Relaxed structures: Pnma SrCaSn(001) on Pbcn CaNb2O6(110)

2 cells of SrCaSn(001) on 1 of CaNb2O6(110), with [010] along [001]; the film is strained by +1.3% and −4.7% in the plane and +1.1% along its normal. The learned potential PET-MAD placed the film on the substrate, for up to three pairs of terminations. DFT then relaxed up to 6 Å on each side of the interface, with the rest of the substrate held and the rest of the film rigid, and the same atoms of each slab alone.

The interface (36 Ca, 32 Nb, 96 O, 20 Sn and 20 Sr atoms), relaxed in r2SCAN+rVV10:
204
Lattice="5.2063 0 0 0 16.0419 0 0 0 60.48" pbc="T T F"
O 2.836 6.628 7.637
O 4.968 14.653 7.642
O 2.981 1.198 8.64
O 2.115 3.981 8.601
O 4.828 9.22 8.642
O 0.492 12.005 8.598
Nb 3.407 5.324 8.703
Nb 4.403 13.344 8.707
Ca 1.301 7.726 8.964
Ca 1.301 15.747 8.966
O 0.021 5.855 9.207
O 2.584 13.878 9.213
O 3.265 11.512 9.748
O 4.548 3.49 9.752
Nb 3.544 1.841 10.176
Nb 4.265 9.862 10.178
Nb 0.984 4.408 10.342
O 2.513 5.886 10.275
Nb 1.621 12.429 10.344
O 0.092 13.904 10.279
O 5.121 0.772 10.462
O 2.688 8.793 10.46
O 1.928 2.832 11.005
O 0.677 10.855 11.002
O 2.49 0.375 11.194
O 0.11 8.398 11.199
O 0.508 5.133 11.929
Ca 3.946 6.64 11.924
O 2.099 13.151 11.931
Ca 3.863 14.661 11.923
Nb 1.017 1.117 12.233
Nb 1.586 9.139 12.233
O 4.535 2.263 12.403
O 3.275 10.287 12.401
O 2.115 7.614 12.993
O 0.489 15.632 12.992
O 3.11 4.738 13.091
O 4.7 12.759 13.093
O 1.956 2.015 13.672
O 0.647 10.036 13.672
Nb 3.644 3.204 13.824
Nb 4.165 11.225 13.824
O 4.716 7.201 14.014
O 3.093 15.222 14.014
Ca 1.302 5.694 14.235
Ca 1.302 13.715 14.235
O 5.147 3.885 14.818
O 2.663 11.906 14.818
O 4.56 1.45 15.15
O 3.25 9.47 15.15
O 2.544 3.606 15.546
O 0.059 11.627 15.546
Nb 4.165 7.821 15.592
Nb 3.644 15.842 15.592
Nb 1.041 2.435 15.83
Nb 1.562 10.456 15.83
O 2.663 6.651 15.877
O 5.147 14.672 15.877
O 1.956 0.786 16.273
O 0.647 8.807 16.273
O 0.059 6.372 16.605
O 2.544 14.393 16.605
Ca 3.905 4.563 17.188
Ca 3.905 12.584 17.188
O 0.49 3.055 17.409
O 2.113 11.076 17.409
Nb 1.562 7.053 17.599
Nb 1.041 15.074 17.599
O 4.56 0.221 17.75
O 3.25 8.241 17.75
O 3.093 2.668 18.42
O 2.113 5.537 18.359
O 4.716 10.689 18.42
O 0.49 13.558 18.359
O 0.647 7.985 19.029
O 1.956 16.006 19.029
Nb 3.644 1.152 19.181
Nb 4.165 9.173 19.181
O 4.716 5.15 19.371
O 3.093 13.171 19.371
Ca 1.302 3.642 19.592
Ca 1.302 11.663 19.592
O 5.147 1.833 20.175
O 2.663 9.854 20.175
O 3.25 7.419 20.507
O 4.56 15.44 20.507
O 2.544 1.555 20.903
Nb 4.165 5.77 20.949
O 0.059 9.576 20.903
Nb 3.644 13.791 20.949
Nb 1.041 0.384 21.188
O 2.663 4.599 21.234
Nb 1.562 8.405 21.188
O 5.147 12.62 21.234
O 0.647 6.756 21.63
O 1.956 14.777 21.63
O 0.059 4.321 21.962
O 2.544 12.342 21.962
Ca 3.905 2.512 22.545
Ca 3.905 10.533 22.545
O 0.49 1.004 22.766
O 2.113 9.025 22.766
Nb 1.562 5.002 22.956
Nb 1.041 13.023 22.956
O 3.25 6.19 23.108
O 4.56 14.211 23.108
O 2.149 3.497 23.697
O 0.454 11.518 23.697
O 3.071 0.594 23.786
O 4.738 8.615 23.785
O 0.703 5.948 24.417
O 1.9 13.969 24.417
Nb 4.212 7.08 24.526
Nb 3.597 15.1 24.526
O 4.804 3.196 24.678
O 3.005 11.217 24.678
Ca 1.292 1.617 24.932
Ca 1.31 9.638 24.932
O 2.749 7.863 25.557
O 5.06 15.884 25.557
O 3.305 5.429 25.816
O 4.504 13.45 25.816
Nb 4.23 3.735 26.299
O 0.158 7.501 26.307
Nb 3.578 11.757 26.299
O 2.445 15.521 26.307
O 2.825 2.464 26.428
O 4.983 10.485 26.428
Nb 1.683 6.382 26.608
Nb 0.92 14.403 26.608
O 0.7 4.829 27.136
O 1.902 12.85 27.136
O 0.203 2.379 27.265
O 2.399 10.4 27.264
Ca 3.943 0.703 27.504
Ca 3.865 8.724 27.503
O 3.273 4.136 28.212
O 2.377 7.023 28.187
O 4.535 12.157 28.213
O 0.226 15.044 28.187
Nb 1.733 3.048 28.349
Nb 0.869 11.069 28.349
O 2.303 1.363 28.906
O 0.299 9.383 28.906
Sr 3.768 5.718 29.831
Sr 4.041 13.739 29.831
Ca 1.379 0.651 30.779
Ca 1.224 8.672 30.779
Sn 1.135 3.88 30.929
Sn 1.467 11.901 30.929
Ca 3.818 3.008 32.422
Ca 3.991 11.029 32.422
Sn 3.856 7.883 32.655
Sn 3.953 15.904 32.655
Sr 1.254 5.772 33.558
Sr 1.349 13.793 33.558
Sr 1.27 1.674 34.675
Sr 1.332 9.695 34.675
Sn 3.903 3.899 35.484
Sn 3.903 11.92 35.484
Ca 3.905 7.088 35.832
Ca 3.905 15.109 35.832
Ca 1.3 4.569 37.214
Ca 1.3 12.59 37.214
Sn 1.301 7.763 37.56
Sn 1.301 15.784 37.56
Sr 3.903 1.972 38.342
Sr 3.903 9.993 38.342
Sr 3.907 5.98 39.557
Sr 3.907 14.001 39.557
Sn 1.304 3.749 40.341
Sn 1.304 11.77 40.341
Ca 1.302 0.56 40.686
Ca 1.302 8.581 40.686
Ca 3.907 3.078 42.074
Ca 3.907 11.098 42.074
Sn 3.906 7.905 42.417
Sn 3.906 15.926 42.417
Sr 1.305 5.676 43.203
Sr 1.305 13.697 43.203
Sr 1.301 1.666 44.416
Sr 1.301 9.687 44.416
Sn 3.903 3.899 45.199
Sn 3.903 11.92 45.199
Ca 3.905 7.088 45.547
Ca 3.905 15.109 45.547
Ca 1.3 4.569 46.929
Ca 1.3 12.59 46.929
Sn 1.301 7.763 47.275
Sn 1.301 15.784 47.275
Sr 3.905 1.949 48.084
Sr 3.905 9.97 48.084
Sr 3.905 5.954 49.256
Sr 3.905 13.975 49.256
Sn 1.301 3.788 50.121
Sn 1.301 11.809 50.121
Ca 1.301 0.628 50.414
Ca 1.301 8.649 50.414
Ca 3.903 2.897 51.857
Ca 3.903 10.918 51.857
Sn 3.902 7.813 51.988
Sn 3.902 15.834 51.988
Sr 1.301 6.006 52.799
Sr 1.301 14.027 52.799

The strained slab of Pnma SrCaSn(001) alone (20 Ca, 20 Sn and 20 Sr atoms), relaxed in r2SCAN+rVV10:
60
Lattice="5.2063 0 0 0 16.0419 0 0 0 35.84" pbc="T T F"
Sr 3.902 5.679 6.51
Sr 3.902 13.698 6.513
Sn 1.299 3.882 7.293
Sn 1.299 11.898 7.295
Ca 1.297 0.77 7.489
Ca 1.297 8.786 7.49
Ca 3.902 3.052 8.909
Ca 3.902 11.068 8.909
Sn 3.901 7.898 9.173
Sn 3.901 15.922 9.172
Sr 1.299 5.734 10.05
Sr 1.299 13.755 10.048
Sr 1.3 1.722 11.243
Sr 1.3 9.744 11.243
Sn 3.902 3.932 12.023
Sn 3.902 11.953 12.023
Ca 3.904 7.12 12.37
Ca 3.904 15.141 12.37
Ca 1.299 4.602 13.752
Ca 1.299 12.623 13.752
Sn 1.3 7.795 14.099
Sn 1.3 15.816 14.099
Sr 3.902 2.005 14.881
Sr 3.902 10.026 14.881
Sr 3.905 6.013 16.096
Sr 3.905 14.034 16.096
Sn 1.303 3.781 16.88
Sn 1.303 11.802 16.88
Ca 1.301 0.592 17.224
Ca 1.301 8.614 17.224
Ca 3.905 3.11 18.612
Ca 3.905 11.131 18.612
Sn 3.904 7.938 18.956
Sn 3.904 15.959 18.956
Sr 1.303 5.709 19.742
Sr 1.303 13.73 19.742
Sr 1.299 1.698 20.955
Sr 1.299 9.719 20.955
Sn 3.902 3.932 21.738
Sn 3.902 11.953 21.738
Ca 3.904 7.12 22.085
Ca 3.904 15.141 22.085
Ca 1.299 4.602 23.467
Ca 1.299 12.623 23.467
Sn 1.3 7.795 23.814
Sn 1.3 15.816 23.814
Sr 3.904 1.981 24.623
Sr 3.904 10.002 24.623
Sr 3.904 5.986 25.795
Sr 3.904 14.007 25.795
Sn 1.3 3.821 26.659
Sn 1.3 11.841 26.659
Ca 1.3 0.66 26.953
Ca 1.3 8.681 26.953
Ca 3.902 2.929 28.395
Ca 3.902 10.95 28.395
Sn 3.901 7.846 28.527
Sn 3.901 15.867 28.527
Sr 1.299 6.038 29.338
Sr 1.299 14.059 29.338
